Relaxed structures from a DFT study of BF3 adsorbed on W(110), with half a layer of O in threefold hollows (2×1)

They can include metastable forms and reference structures, such as a clean host or a free molecule. Learned potentials proposed many of the starting structures, and made any amorphous part.

A slab (BF3O8W64), relaxed in r2SCAN+rVV10 with the first 32 atoms held:
76
Lattice="10.9511 0 0 -3.6504 10.3248 0 0 0 25" pbc="T T F"
W 0.913 1.291 5
W 3.65 1.291 5
W 6.388 1.291 5
W 9.126 1.291 5
W 0 3.872 5
W 2.738 3.872 5
W 5.476 3.872 5
W 8.213 3.872 5
W -0.913 6.453 5
W 1.825 6.453 5
W 4.563 6.453 5
W 7.301 6.453 5
W -1.825 9.034 5
W 0.913 9.034 5
W 3.65 9.034 5
W 6.388 9.034 5
W 0 0 7.235
W 2.738 0 7.235
W 5.476 0 7.235
W 8.213 0 7.235
W -0.913 2.581 7.235
W 1.825 2.581 7.235
W 4.563 2.581 7.235
W 7.301 2.581 7.235
W -1.825 5.162 7.235
W 0.913 5.162 7.235
W 3.65 5.162 7.235
W 6.388 5.162 7.235
W -2.738 7.744 7.235
W 0 7.744 7.235
W 2.738 7.744 7.235
W 5.476 7.744 7.235
W 0.904 1.3 9.519
W 3.631 1.305 9.46
W 6.38 1.299 9.495
W 9.117 1.297 9.467
W -0.009 3.882 9.495
W 2.723 3.891 9.451
W 5.467 3.88 9.498
W 8.198 3.88 9.459
W -0.925 6.463 9.497
W 1.805 6.468 9.457
W 4.555 6.464 9.496
W 7.282 6.46 9.457
W 0.891 9.047 9.456
W 3.642 9.042 9.497
W -1.841 9.054 9.508
W 6.375 9.051 9.474
W 10.796 0.03 11.74
W 5.357 0.086 11.659
W 1.849 2.591 11.702
W 7.322 2.551 11.714
W 4.473 2.671 11.659
W 9.948 2.651 11.658
W 0.927 5.147 11.708
W 6.407 5.131 11.714
W 3.552 5.245 11.657
W 9.028 5.239 11.662
W 0.006 7.728 11.712
W 5.48 7.701 11.71
W 2.629 7.822 11.66
W 8.112 7.793 11.652
W -0.894 10.3 11.717
W 4.554 10.286 11.708
O 6.806 0.898 12.846
O 0.434 3.517 12.834
O -0.491 6.076 12.845
O 4.98 6.06 12.848
O -1.421 8.643 12.844
O 4.067 8.642 12.85
O 5.902 3.485 12.853
O 1.461 0.985 12.983
F 7.139 10.032 13.925
B 0.897 0.66 14.381
F 0.303 1.736 14.921
F 1.816 0.033 15.123

A slab (BF3O8W64), relaxed in r2SCAN+rVV10 with the first 32 atoms held:
76
Lattice="10.9511 0 0 -3.6504 10.3248 0 0 0 25" pbc="T T F"
W 0.913 1.291 5
W 3.65 1.291 5
W 6.388 1.291 5
W 9.126 1.291 5
W 0 3.872 5
W 2.738 3.872 5
W 5.476 3.872 5
W 8.213 3.872 5
W -0.913 6.453 5
W 1.825 6.453 5
W 4.563 6.453 5
W 7.301 6.453 5
W -1.825 9.034 5
W 0.913 9.034 5
W 3.65 9.034 5
W 6.388 9.034 5
W 0 0 7.235
W 2.738 0 7.235
W 5.476 0 7.235
W 8.213 0 7.235
W -0.913 2.581 7.235
W 1.825 2.581 7.235
W 4.563 2.581 7.235
W 7.301 2.581 7.235
W -1.825 5.162 7.235
W 0.913 5.162 7.235
W 3.65 5.162 7.235
W 6.388 5.162 7.235
W -2.738 7.744 7.235
W 0 7.744 7.235
W 2.738 7.744 7.235
W 5.476 7.744 7.235
W 0.905 1.301 9.496
W 3.631 1.297 9.457
W 6.375 1.301 9.497
W 9.106 1.306 9.457
W -0.009 3.88 9.496
W 2.725 3.889 9.474
W 5.46 3.891 9.508
W 8.192 3.884 9.456
W -0.921 6.461 9.495
W 1.817 6.46 9.467
W 4.554 6.462 9.518
W 7.282 6.467 9.46
W -1.834 9.043 9.498
W 0.897 9.042 9.459
W 3.642 9.044 9.496
W 6.373 9.053 9.45
W 5.378 0.077 11.662
W 10.853 0.082 11.658
W 1.83 2.538 11.71
W 4.463 2.628 11.654
W 7.308 2.566 11.712
W 9.93 2.66 11.66
W 0.903 5.123 11.707
W 6.406 5.138 11.717
W 3.494 5.193 11.737
W 9.007 5.248 11.659
W 0.022 7.713 11.714
W 2.648 7.811 11.66
W 5.5 7.754 11.702
W 8.123 7.833 11.659
W -0.893 10.293 11.714
W 4.577 10.309 11.708
O 1.33 0.898 12.849
O 6.811 0.914 12.845
O 0.417 3.479 12.85
O 5.88 3.481 12.844
O -0.495 6.06 12.846
O 4.085 8.68 12.835
O -1.399 8.647 12.853
O 5.112 6.148 12.982
F 3.498 4.858 13.923
B 4.547 5.819 14.38
F 3.943 6.891 14.918
F 5.471 5.199 15.122

A slab (BF3O8W64), relaxed in r2SCAN+rVV10 with the first 32 atoms held:
76
Lattice="10.9511 0 0 -3.6504 10.3248 0 0 0 25" pbc="T T F"
W 0.913 1.291 5
W 3.65 1.291 5
W 6.388 1.291 5
W 9.126 1.291 5
W 0 3.872 5
W 2.738 3.872 5
W 5.476 3.872 5
W 8.213 3.872 5
W -0.913 6.453 5
W 1.825 6.453 5
W 4.563 6.453 5
W 7.301 6.453 5
W -1.825 9.034 5
W 0.913 9.034 5
W 3.65 9.034 5
W 6.388 9.034 5
W 0 0 7.235
W 2.738 0 7.235
W 5.476 0 7.235
W 8.213 0 7.235
W -0.913 2.581 7.235
W 1.825 2.581 7.235
W 4.563 2.581 7.235
W 7.301 2.581 7.235
W -1.825 5.162 7.235
W 0.913 5.162 7.235
W 3.65 5.162 7.235
W 6.388 5.162 7.235
W -2.738 7.744 7.235
W 0 7.744 7.235
W 2.738 7.744 7.235
W 5.476 7.744 7.235
W 0.904 1.299 9.513
W 3.625 1.304 9.466
W 6.377 1.302 9.499
W 9.107 1.3 9.454
W -0.003 3.875 9.502
W 2.716 3.878 9.471
W 5.467 3.882 9.501
W 8.198 3.881 9.46
W -0.921 6.462 9.495
W 1.808 6.463 9.456
W 4.554 6.463 9.496
W 7.283 6.465 9.459
W -1.831 9.046 9.5
W 0.897 9.046 9.455
W 3.641 9.043 9.497
W 6.37 9.044 9.46
W 5.375 0.086 11.659
W 10.819 0.076 11.653
W 7.33 2.555 11.716
W 4.497 2.671 11.659
W 9.948 2.653 11.662
W 0.93 5.147 11.716
W 6.412 5.139 11.717
W 3.558 5.259 11.656
W 9.028 5.25 11.655
W 0.017 7.722 11.708
W 5.49 7.716 11.719
W 2.641 7.827 11.661
W 8.114 7.818 11.66
W -0.896 10.295 11.709
W 4.581 10.296 11.716
W 1.881 2.609 11.785
O 6.812 0.906 12.848
O 0.377 3.523 12.844
O -0.484 6.082 12.844
O -1.404 8.646 12.836
O 5.908 3.493 12.855
O 4.991 6.069 12.853
O 4.066 8.651 12.854
O 1.332 0.846 12.961
F 2.5 2.51 13.996
B 1.76 1.297 14.386
F 2.627 0.392 14.884
F 0.679 1.589 15.118

A slab (BF3O8W64), relaxed in rev-vdW-DF2 with the first 32 atoms held:
76
Lattice="10.9873 0 0 -3.6624 10.3589 0 0 0 25.0825" pbc="T T F"
W 0.916 1.295 5.017
W 3.662 1.295 5.017
W 6.409 1.295 5.017
W 9.156 1.295 5.017
W 0 3.885 5.017
W 2.747 3.885 5.017
W 5.494 3.885 5.017
W 8.24 3.885 5.017
W -0.916 6.474 5.017
W 1.831 6.474 5.017
W 4.578 6.474 5.017
W 7.325 6.474 5.017
W -1.831 9.064 5.017
W 0.916 9.064 5.017
W 3.662 9.064 5.017
W 6.409 9.064 5.017
W 0 0 7.259
W 2.747 0 7.259
W 5.494 0 7.259
W 8.24 0 7.259
W -0.916 2.59 7.259
W 1.831 2.59 7.259
W 4.578 2.59 7.259
W 7.325 2.59 7.259
W -1.831 5.179 7.259
W 0.916 5.179 7.259
W 3.662 5.179 7.259
W 6.409 5.179 7.259
W -2.747 7.77 7.259
W 0 7.77 7.259
W 2.747 7.77 7.259
W 5.494 7.77 7.259
W 0.905 1.302 9.549
W 3.642 1.311 9.489
W 6.4 1.303 9.525
W 9.147 1.303 9.495
W -0.009 3.894 9.525
W 2.731 3.905 9.479
W 5.484 3.893 9.527
W 8.224 3.894 9.487
W -0.929 6.484 9.526
W 1.811 6.491 9.485
W 4.569 6.485 9.525
W 7.304 6.482 9.486
W -1.848 9.084 9.536
W 0.893 9.078 9.485
W 3.653 9.072 9.526
W 6.396 9.082 9.503
W 5.369 0.094 11.697
W 1.85 2.603 11.735
W 7.341 2.565 11.746
W 4.483 2.687 11.696
W 9.977 2.666 11.694
W 0.925 5.169 11.739
W 6.423 5.153 11.746
W 3.559 5.269 11.695
W 9.053 5.263 11.7
W 5.493 7.732 11.744
W 0.001 7.758 11.743
W 8.134 7.824 11.689
W 2.634 7.855 11.696
W -0.904 10.34 11.749
W 4.563 10.324 11.739
W 10.827 0.038 11.776
O 6.829 0.906 12.891
O 0.437 3.534 12.878
O 5.924 3.501 12.897
O -0.489 6.101 12.888
O 4.999 6.085 12.894
O -1.421 8.675 12.886
O 4.08 8.675 12.895
O 1.466 0.992 13.027
F 7.152 10.082 13.991
B 0.908 0.668 14.447
F 0.335 1.758 15.001
F 1.838 0.021 15.177

A slab (BF3O8W64), relaxed in vdW-DF2 with the first 32 atoms held:
76
Lattice="11.2424 0 0 -3.7475 10.5994 0 0 0 25.665" pbc="T T F"
W 0.937 1.325 5.133
W 3.747 1.325 5.133
W 6.558 1.325 5.133
W 9.369 1.325 5.133
W 0 3.975 5.133
W 2.811 3.975 5.133
W 5.622 3.975 5.133
W 8.431 3.975 5.133
W -0.937 6.625 5.133
W 1.873 6.625 5.133
W 4.684 6.625 5.133
W 7.495 6.625 5.133
W -1.874 9.274 5.133
W 0.937 9.274 5.133
W 3.747 9.274 5.133
W 6.558 9.274 5.133
W 0 0 7.428
W 2.811 0 7.428
W 5.622 0 7.428
W 8.431 0 7.428
W -0.937 2.65 7.428
W 1.873 2.65 7.428
W 4.684 2.65 7.428
W 7.495 2.65 7.428
W -1.874 5.299 7.428
W 0.937 5.299 7.428
W 3.747 5.299 7.428
W 6.558 5.299 7.428
W -2.811 7.95 7.428
W 0 7.95 7.428
W 2.811 7.95 7.428
W 5.622 7.95 7.428
W 3.727 1.342 9.711
W 6.551 1.334 9.748
W 9.359 1.334 9.715
W -0.007 3.985 9.749
W 2.795 3.995 9.7
W 8.416 3.985 9.71
W -0.948 6.635 9.749
W 1.853 6.642 9.707
W 7.474 6.633 9.708
W 0.914 9.288 9.706
W 6.545 9.295 9.727
W 0.929 1.332 9.78
W 5.614 3.984 9.752
W 4.678 6.636 9.751
W -1.888 9.295 9.761
W 3.741 9.283 9.75
W 11.059 0.04 12.046
W 5.484 0.093 11.969
W 7.532 2.614 12.023
W 1.913 2.655 12.016
W 10.201 2.723 11.968
W 4.58 2.75 11.97
W 0.965 5.278 12.017
W 6.591 5.262 12.025
W 3.632 5.388 11.968
W 9.253 5.386 11.973
W 0.02 7.928 12.019
W 5.639 7.899 12.024
W 2.684 8.034 11.97
W 8.313 8.001 11.965
W -0.903 10.572 12.029
W 4.686 10.552 12.015
O 6.992 0.913 13.167
O 0.448 3.604 13.156
O 6.067 3.569 13.176
O -0.496 6.23 13.165
O 5.117 6.212 13.173
O -1.452 8.864 13.16
O 4.175 8.862 13.172
O 1.534 1.01 13.333
F 7.345 10.365 14.327
B 0.984 0.694 14.767
F 0.445 1.803 15.342
F 1.908 0.011 15.491
